Relaxed structures: amorphous SiO2/HfO2 with an oxide layer of 50% Ce and 50% Yb

Each slab has the added oxide between SiO2 below and HfO2 above. Learned potentials melted, quenched and relaxed it. DFT then relaxed only its middle, for up to 12 steps.

A slab (Ce4Hf24O110Si24Yb4), relaxed in r2SCAN:
166
Lattice="10.5 0 0 0 10.5 0 0 0 29" pbc="T T F"
O 4.651 5.591 5.044
O 7.371 4.934 5.072
O 1.428 1.684 5.319
O 9.384 2.866 5.314
O 2.756 3.813 5.28
O 6.246 7.569 5.259
O 9.777 0.232 5.584
Si 6.162 5.963 5.561
O 4.251 1.66 5.746
Si 10.389 1.69 5.888
O 6.855 2.518 5.924
Si 8.045 3.649 5.9
Si 3.29 5.213 5.863
O 2.093 6.323 5.875
O 6.211 10.37 5.885
Si 2.782 2.344 5.968
O 8.3 8.687 6.032
O 0.492 8.458 6.222
Si 6.706 8.83 6.205
Si 5.757 1.38 6.359
Si 9.676 9.382 6.467
Si 1.117 7.121 6.914
O 6.214 5.723 7.167
O 8.59 4.231 7.34
O 3.717 4.89 7.393
O 10.267 6.33 7.399
O 10.495 1.789 7.519
O 2.528 2.356 7.587
O 6.161 8.542 7.702
O 5.701 1.542 7.972
O 9.468 9.701 8.038
O 0.676 4.146 8.204
Si 9.78 4.975 8.166
Si 5.046 5.304 8.198
O 2.06 7.514 8.185
Si 1.121 2.605 8.361
O 5.517 4.021 9.043
Si 5.266 8.212 9.04
O 4.873 6.623 9.116
O 3.864 9.042 9.126
Si 5.674 2.436 9.345
Si 2.415 8.364 9.515
Si 10.078 9.362 9.504
O 9.238 5.3 9.633
O 1.204 9.493 9.586
O 1.285 2.314 9.876
O 9.669 7.897 10.124
O 7.082 2.234 10.161
O 4.474 2.034 10.369
O 6.023 8.502 10.47
O 9.461 10.396 10.598
Si 9.39 6.423 10.764
O 2.489 7.456 10.829
Yb 0.218 1.525 11.34
O 8.05 6.484 11.637
Si 3.671 2.413 11.741
Si 7.41 2.316 11.76
O 0.141 6 11.765
O 3.27 3.962 11.896
O 2.538 1.21 11.967
Si 5.548 8.393 12.032
O 8.963 2.349 12.194
Yb 2.839 6.007 12.281
O 6.885 0.856 12.38
O 6.73 3.641 12.394
O 4.706 9.75 12.412
O 4.871 6.972 12.475
Ce 9.006 9.415 12.69
O 0.544 10.392 12.917
O 4.659 1.945 13.018
O 6.846 8.606 13.025
Si 5.44 0.525 13.112
O 0.895 2.365 13.297
Ce 6.944 5.585 13.284
Si 1.723 0.951 13.416
Si 10.374 6.189 13.404
O 9.785 7.692 13.591
O 9.246 5.121 13.901
O 1.35 5.993 14.043
Yb 9.763 3.023 14.456
O 5.729 0.241 14.691
O 2.598 0.725 14.711
O 8.474 10.026 14.657
O 5.519 4.745 14.767
O 6.78 7.002 15.02
O 7.808 2.59 15.185
Hf 6.692 8.985 15.254
O 0.106 1.29 15.629
Ce 5.881 2.613 15.613
O 0.816 3.815 15.73
O 3.265 6.253 15.96
Hf 5.189 6.261 16.132
O 3.918 2.772 16.163
Ce 2.027 1.991 16.448
Hf 1.548 5.493 16.412
Hf 9.524 10.361 16.428
O 5.109 8.368 16.464
O 0.495 9.068 16.6
O 7.906 8.988 16.815
O 9.08 1.596 17.723
O 3.083 0.275 17.823
O 2.355 4.266 17.787
O 5.745 5.47 17.782
O 0.454 6.401 17.85
O 6.607 2.687 17.857
O 8.979 4.263 18.047
Hf 4.343 9.15 18.225
O 6.078 10.327 18.221
Si 8.172 2.874 18.256
Hf 0.604 8.378 18.411
O 9.589 9.883 18.469
O 2.584 8.277 18.627
Hf 7.609 8.946 18.804
O 9.097 7.517 19.192
O 5.912 7.84 19.206
O 1.082 2.052 19.358
Hf 9.582 5.584 19.433
Hf 2.549 3.861 19.645
Hf 2.569 0.654 19.743
Hf 9.708 0.978 19.72
Yb 5.955 1.361 19.677
O 3.811 2.272 19.693
Hf 5.919 5.894 19.689
O 8.159 2.387 19.846
O 0.779 4.772 20.209
O 4.241 4.914 20.188
O 7.708 5.164 20.175
O 0.84 10.049 20.178
O 4.3 10.125 20.166
O 7.848 10.3 20.241
O 6.056 0.907 21.849
O 9.565 0.91 21.848
O 9.562 6.161 21.849
O 2.561 0.908 21.855
O 2.562 6.157 21.852
O 6.059 6.158 21.852
O 2.56 3.635 22.046
O 6.057 3.636 22.041
O 9.559 3.638 22.042
O 2.562 8.884 22.044
O 6.058 8.886 22.048
O 9.562 8.89 22.044
Hf 0.809 4.755 22.335
Hf 4.308 4.756 22.337
Hf 7.808 4.755 22.335
Hf 0.813 10.006 22.336
Hf 4.309 10.004 22.341
Hf 7.809 10.003 22.335
Hf 2.559 2.171 23.437
Hf 6.058 2.17 23.431
Hf 9.559 2.169 23.43
Hf 2.56 7.42 23.435
Hf 6.059 7.419 23.436
Hf 9.561 7.422 23.432
O 0.81 0.88 23.807
O 4.311 0.881 23.81
O 7.81 0.88 23.8
O 0.81 6.132 23.803
O 4.309 6.13 23.807
O 7.811 6.13 23.804
O 0.807 3.321 23.861
O 4.309 3.322 23.863
O 7.806 3.319 23.857
O 0.81 8.573 23.861
O 4.308 8.571 23.867
O 7.81 8.571 23.86

A slab (Ce4Hf24O110Si24Yb4), relaxed in r2SCAN:
166
Lattice="10.5 0 0 0 10.5 0 0 0 30" pbc="T T F"
O 0.847 8.879 5.457
O 0.932 1.259 5.672
O 0.265 6.257 5.783
O 2.784 7.264 5.799
Si 1.23 7.497 6.227
Si 0.783 10.255 6.308
O 1.045 3.868 6.377
O 8.918 4.305 6.446
O 5.348 8.243 6.409
O 4.71 5.647 6.537
Si 10.377 4.962 6.69
Si 4.135 7.156 6.656
Si 1.398 2.364 6.801
O 9.794 10.191 6.904
O 8.168 1.87 7.027
O 2.973 2.084 7.103
O 4.761 0.127 7.193
O 6.418 3.913 7.224
O 2.071 10.156 7.326
Si 7.937 3.423 7.401
O 7.31 9.97 7.409
Si 5.804 9.42 7.477
Si 8.584 0.428 7.651
Si 3.33 0.616 7.732
Si 5.347 4.935 7.852
O 1.03 7.616 7.856
O 0.608 2.029 8.182
O 3.703 7.353 8.214
O 10.328 5.417 8.253
O 4.253 4.157 8.761
O 5.888 6.121 8.874
O 8.192 3.64 8.974
Si 0.256 6.779 9.021
O 5.713 8.797 8.981
O 9.165 0.664 9.173
O 3.46 0.611 9.34
Si 4.938 7.411 9.271
Si 0.208 1.134 9.482
O 0.818 10.101 9.677
O 9.888 7.813 9.941
O 1.49 6.289 10.042
Si 4.579 3.84 10.328
O 6.963 1.723 10.365
Si 7.478 3.293 10.367
O 6.144 4.208 10.562
O 4.071 7.372 10.687
Si 0.202 9.011 10.722
O 0.888 1.791 10.784
O 4.534 2.292 10.866
Si 2.478 7.019 11.107
O 3.543 4.645 11.236
O 1.668 8.492 11.282
Ce 2.72 0.555 11.356
Si 5.822 1.447 11.51
O 8.381 3.583 11.662
O 5.225 10.495 11.841
O 9.847 9.766 11.868
O 2.427 6.51 12.648
O 6.44 2.173 12.833
O 8.999 1.538 13.037
O 3.137 1.937 12.958
Si 7.97 2.796 13.051
Si 9.974 0.287 13.17
Ce 2.802 4.132 13.211
O 3.146 9.471 13.348
O 1.006 0.56 13.489
Ce 5.337 8.858 13.598
O 0.849 4.191 13.699
O 7.566 8.306 13.657
O 0.005 7.807 13.878
O 7.959 3.717 14.333
Hf 2.051 7.808 14.264
Si 9.039 8.342 14.367
O 4.26 7.463 14.472
O 9.334 10.013 14.514
Yb 2.764 0.676 14.725
O 2.763 3.166 15.286
O 4.974 10.491 15.369
Hf 0.605 4 15.649
O 1.949 6.227 15.628
O 10.069 2.381 15.85
O 1.935 9.177 15.803
O 7.135 1.495 15.869
O 8.803 7.875 15.901
O 9.541 5.027 16.302
Yb 7.887 3.498 16.38
Si 6.022 0.506 16.501
Yb 9.106 0.597 16.501
O 2.496 1.09 16.876
O 6.913 5.588 17.075
O 7.079 9.83 17.095
Yb 3.464 2.963 17.313
Hf 8.859 6.598 17.328
O 1.553 4.273 17.575
Hf 2.122 6.535 17.593
Hf 1.859 9.938 17.625
O 5.278 1.047 17.847
O 5.624 3.502 17.889
O 0.255 7.198 17.917
O 10.408 10.066 17.933
O 8.62 2.091 18.036
Si 5.756 5.123 18.133
O 4.109 5.478 18.18
O 2.952 8.257 18.303
O 8.14 8.054 18.718
Si 7.069 9.3 18.669
O 9.108 5.14 18.974
O 5.605 8.811 19.062
O 3.403 2.129 19.286
O 0.521 2.211 19.293
Hf 0.534 4.298 19.416
O 6.318 5.52 19.604
O 1.839 5.897 19.554
O 7.706 10.486 19.602
Hf 5.399 1.915 19.72
O 2.217 10.173 19.773
Hf 8.951 1.683 19.895
Ce 10.043 8.734 19.854
Hf 3.931 8.914 20.071
O 7.226 2.863 20.212
Hf 3.524 5.189 20.373
Hf 1.963 1.648 20.54
Hf 7.908 4.747 20.493
O 4.764 0.221 20.742
O 1.969 3.724 20.743
O 10.185 0.241 20.814
O 4.749 3.608 20.799
O 9.639 3.571 20.827
O 4.247 7.05 20.79
O 9.957 7.01 20.826
O 3.345 1.825 22.407
O 8.592 1.824 22.403
O 3.34 5.317 22.409
O 8.589 5.317 22.41
O 3.343 8.816 22.41
O 8.592 8.814 22.409
O 0.618 1.82 22.603
O 5.869 1.819 22.599
O 0.615 5.319 22.612
O 5.866 5.318 22.606
O 0.617 8.816 22.606
O 5.867 8.817 22.603
Hf 4.755 0.069 22.892
Hf 10.006 0.069 22.89
Hf 4.752 3.568 22.891
Hf 10.002 3.568 22.896
Hf 4.752 7.066 22.893
Hf 10.003 7.068 22.899
Hf 2.09 1.819 23.991
Hf 7.339 1.819 23.987
Hf 2.089 5.317 23.995
Hf 7.337 5.317 23.994
Hf 2.088 8.817 23.994
Hf 7.338 8.817 23.991
O 0.942 0.069 24.417
O 3.383 0.07 24.362
O 6.192 0.07 24.417
O 8.631 0.071 24.357
O 0.94 3.567 24.423
O 3.381 3.568 24.365
O 6.19 3.567 24.416
O 8.631 3.567 24.367
O 0.94 7.07 24.426
O 3.38 7.067 24.364
O 6.189 7.069 24.419
O 8.63 7.068 24.369
